Relaxed structures from a DFT study of a free-standing (011) film of 10 cation layers cut from polar orthorhombic (Pca21) ZrO2; polar axis c, bare, faces named by its polarization as cut

They can include metastable forms, forms that only their symmetry keeps from distorting, and reference structures, such as a clean host or a free molecule. Many lattices were held, and may come from another functional. Learned potentials proposed many of the starting structures, and made any amorphous part.

A film (40 O and 20 Zr atoms), relaxed in r2SCAN+rVV10:
60
Lattice="5.2732 0 0 0 7.1749 0 0 0 30.7" pbc="T T F"
O 0.329 1.578 7.042
O 2.786 1.578 6.977
O 0.329 5.165 7.042
O 2.786 5.166 6.977
Zr 1.64 3.372 7.375
Zr 1.64 6.959 7.375
Zr 4.213 1.578 8.51
Zr 4.213 5.165 8.51
O 3.071 3.372 8.791
O 3.071 6.959 8.791
O 0.338 3.371 8.925
O 0.338 6.959 8.925
O 4.564 1.577 10.665
O 4.564 5.165 10.665
O 1.833 1.577 10.8
O 1.833 5.164 10.8
Zr 0.797 3.37 11.013
Zr 0.797 6.958 11.013
Zr 3.325 1.577 12.308
Zr 3.325 5.165 12.308
O 2.275 3.371 12.533
O 2.275 6.958 12.533
O 4.82 3.369 12.618
O 4.82 6.957 12.618
O 3.852 1.576 14.384
O 3.852 5.163 14.384
O 1.133 1.575 14.484
O 1.133 5.163 14.484
Zr 0.097 3.369 14.681
Zr 0.097 6.956 14.681
Zr 2.624 1.575 16.02
Zr 2.624 5.162 16.02
O 1.588 3.369 16.217
O 1.588 6.956 16.217
O 4.142 3.368 16.317
O 4.142 6.955 16.317
O 3.177 1.574 18.082
O 3.177 5.162 18.082
O 0.448 1.573 18.167
O 0.448 5.16 18.167
Zr 4.672 3.366 18.392
Zr 4.672 6.954 18.392
Zr 1.927 1.573 19.688
Zr 1.927 5.161 19.688
O 0.891 3.367 19.9
O 0.891 6.954 19.9
O 3.434 3.366 20.035
O 3.434 6.954 20.035
O 2.385 1.572 21.775
O 2.385 5.16 21.775
O 4.926 1.572 21.909
O 4.926 5.159 21.909
Zr 3.783 3.366 22.19
Zr 3.783 6.953 22.19
Zr 1.083 1.572 23.325
Zr 1.083 5.16 23.325
O 2.393 3.366 23.658
O 5.209 3.365 23.723
O 2.393 6.953 23.658
O 5.209 6.953 23.723
